Relaxed structures: Fm-3m TiN(100) on F-43m TiPtSn(100)

4 cells of TiN(100) on 2 of TiPtSn(100), with [01-1] along [001]; the film is strained by +3.2% and +3.2% in the plane and −1.1% along its normal. The learned potential PET-MAD placed the film on the substrate, for up to three pairs of terminations. DFT then relaxed up to 6 Å on each side of the interface, with the rest of the substrate held and the rest of the film rigid, and the same atoms of each slab alone.

The interface (24 N, 16 Pt, 16 Sn and 40 Ti atoms), relaxed in r2SCAN+rVV10:
96
Lattice="4.3688 4.3688 0 -4.3688 4.3688 0 0 0 50.4" pbc="T T F"
Pt -0.005 6.55 6.983
Sn -0.004 0.301 7.947
Sn -0.007 4.059 7.946
Ti -2.089 6.554 8.277
Ti 2.078 6.552 8.279
Pt -2.188 4.367 9.676
Pt 2.181 4.365 9.674
Ti 0 0.002 11.185
Sn -2.183 2.182 11.246
Ti 0 4.369 11.183
Sn -2.184 6.551 11.246
Pt 0 2.184 12.757
Pt 0 6.553 12.757
Sn 0 0 14.301
Ti -2.184 2.184 14.301
Ti 2.184 2.184 14.301
Sn 0 4.369 14.301
Pt -2.184 4.369 15.846
Pt 2.184 4.369 15.846
Ti 0 0 17.391
Sn -2.184 2.184 17.391
Sn 2.184 2.184 17.391
Ti 0 4.369 17.391
Pt 0 2.184 18.935
Pt 0 6.553 18.935
Sn 0 0 20.48
Ti -2.184 2.184 20.48
Ti 2.184 2.184 20.48
Sn 0 4.369 20.48
Pt -2.184 4.369 22.024
Pt 2.184 4.369 22.024
Ti 0 0 23.569
Sn -2.184 2.184 23.569
Sn 2.184 2.184 23.569
Ti 0 4.369 23.569
Pt 0 2.184 25.114
Pt 0 6.553 25.114
Sn -0.002 4.37 26.625
Sn 4.367 4.367 26.626
Ti -2.181 2.184 26.679
Ti 2.179 2.184 26.679
Pt -2.187 4.369 28.187
Pt 2.182 4.368 28.187
Ti -0.004 0.113 29.608
Ti -0.004 4.255 29.608
Sn -1.962 6.553 29.859
Sn 1.952 6.553 29.857
Pt -0.006 2.183 31.079
N -2.196 4.367 33.026
N 2.173 4.367 33.026
Ti -2.147 6.551 32.992
N -0.011 6.551 32.985
Ti 2.124 6.551 32.993
N -0.012 2.182 33.102
Ti -0.013 4.437 33.052
Ti -0.013 8.665 33.053
N 2.171 2.182 35.044
N -0.013 4.366 35.045
N 4.356 4.367 35.045
N 2.173 6.551 35.045
Ti -0.012 2.182 35.065
Ti -2.197 4.367 35.077
Ti 2.172 4.367 35.077
Ti -0.012 6.551 35.1
N -0.012 2.182 37.158
N -2.197 4.366 37.175
Ti -0.013 4.381 37.151
N 2.171 4.367 37.175
Ti -2.17 6.551 37.162
N -0.012 6.551 37.177
Ti 2.145 6.551 37.162
Ti -0.013 8.72 37.151
N 2.174 2.182 39.233
N -0.01 4.366 39.233
N 4.359 4.366 39.233
N 2.174 6.551 39.233
Ti -0.014 2.183 39.256
Ti -2.198 4.367 39.256
Ti 2.171 4.367 39.256
Ti -0.014 6.551 39.256
N -0.011 2.18 41.339
Ti 2.173 2.181 41.319
N -2.195 4.365 41.339
Ti -0.012 4.365 41.319
N 2.174 4.365 41.339
Ti 4.357 4.365 41.319
N -0.011 6.549 41.339
Ti 2.173 6.549 41.319
Ti -0.01 2.179 43.289
Ti -2.194 4.364 43.289
Ti 2.175 4.364 43.289
Ti -0.01 6.548 43.289
N 2.175 2.182 43.441
N -0.009 4.367 43.441
N 4.36 4.367 43.441
N 2.175 6.551 43.441

The slab of F-43m TiPtSn(100) alone (16 Pt, 16 Sn and 16 Ti atoms), relaxed in r2SCAN+rVV10:
48
Lattice="4.3688 4.3688 0 -4.3688 4.3688 0 0 0 38.4" pbc="T T F"
Pt -0.005 6.55 7.241
Sn -0.004 0.301 8.206
Sn -0.007 4.059 8.204
Ti -2.089 6.554 8.535
Ti 2.078 6.552 8.538
Pt -2.188 4.367 9.935
Pt 2.181 4.365 9.933
Ti 0 0.002 11.443
Ti 0 4.369 11.442
Sn -2.183 2.182 11.504
Sn -2.184 6.551 11.505
Pt 0 2.184 13.015
Pt 0 6.553 13.015
Sn 0 0 14.56
Ti -2.184 2.184 14.56
Ti 2.184 2.184 14.56
Sn 0 4.369 14.56
Pt -2.184 4.369 16.104
Pt 2.184 4.369 16.104
Ti 0 0 17.649
Sn -2.184 2.184 17.649
Sn 2.184 2.184 17.649
Ti 0 4.369 17.649
Pt 0 2.184 19.194
Pt 0 6.553 19.194
Sn 0 0 20.738
Ti -2.184 2.184 20.738
Ti 2.184 2.184 20.738
Sn 0 4.369 20.738
Pt -2.184 4.369 22.283
Pt 2.184 4.369 22.283
Ti 0 0 23.827
Sn -2.184 2.184 23.827
Sn 2.184 2.184 23.827
Ti 0 4.369 23.827
Pt 0 2.184 25.372
Pt 0 6.553 25.372
Sn 0 0 26.887
Ti -2.184 2.186 26.934
Ti 2.184 2.186 26.934
Sn 0 4.371 26.887
Pt -2.184 4.37 28.425
Pt 2.185 4.371 28.425
Ti 0.001 0.059 29.889
Ti 0.001 4.315 29.889
Sn -1.927 6.555 30.139
Sn 1.929 6.556 30.139
Pt 0.001 2.187 31.184

The strained slab of Fm-3m TiN(100) alone (24 N and 24 Ti atoms), relaxed in r2SCAN+rVV10:
48
Lattice="4.3688 4.3688 0 -4.3688 4.3688 0 0 0 24" pbc="T T F"
N -0.016 2.182 6.758
N -2.2 4.367 6.758
N 2.169 4.367 6.758
N -0.016 6.551 6.758
Ti 2.169 2.181 6.905
Ti -0.016 4.366 6.905
Ti 4.353 4.366 6.905
Ti 2.169 6.55 6.905
Ti -0.016 2.182 8.888
N 2.169 2.182 8.857
Ti -2.2 4.367 8.888
N -0.016 4.366 8.857
Ti 2.169 4.367 8.888
N 4.353 4.366 8.857
Ti -0.016 6.551 8.888
N 2.169 6.551 8.857
Ti 2.169 2.182 10.939
Ti -0.016 4.367 10.939
Ti 4.353 4.367 10.939
Ti 2.169 6.551 10.939
N -0.016 2.182 10.977
N -2.2 4.367 10.977
N 2.169 4.367 10.977
N -0.016 6.551 10.977
N 2.171 2.182 13.031
N -0.014 4.367 13.031
N 4.355 4.367 13.031
N 2.171 6.551 13.031
Ti -0.017 2.183 13.054
Ti -2.202 4.367 13.054
Ti 2.167 4.367 13.054
Ti -0.017 6.552 13.054
N -0.014 2.181 15.136
Ti 2.169 2.181 15.117
N -2.199 4.365 15.136
Ti -0.015 4.366 15.117
N 2.17 4.365 15.136
Ti 4.354 4.366 15.117
N -0.014 6.55 15.136
Ti 2.169 6.55 15.117
Ti -0.013 2.18 17.087
Ti -2.198 4.364 17.087
Ti 2.171 4.364 17.087
Ti -0.013 6.549 17.087
N 2.172 2.183 17.239
N -0.012 4.367 17.239
N 4.356 4.367 17.239
N 2.172 6.552 17.239
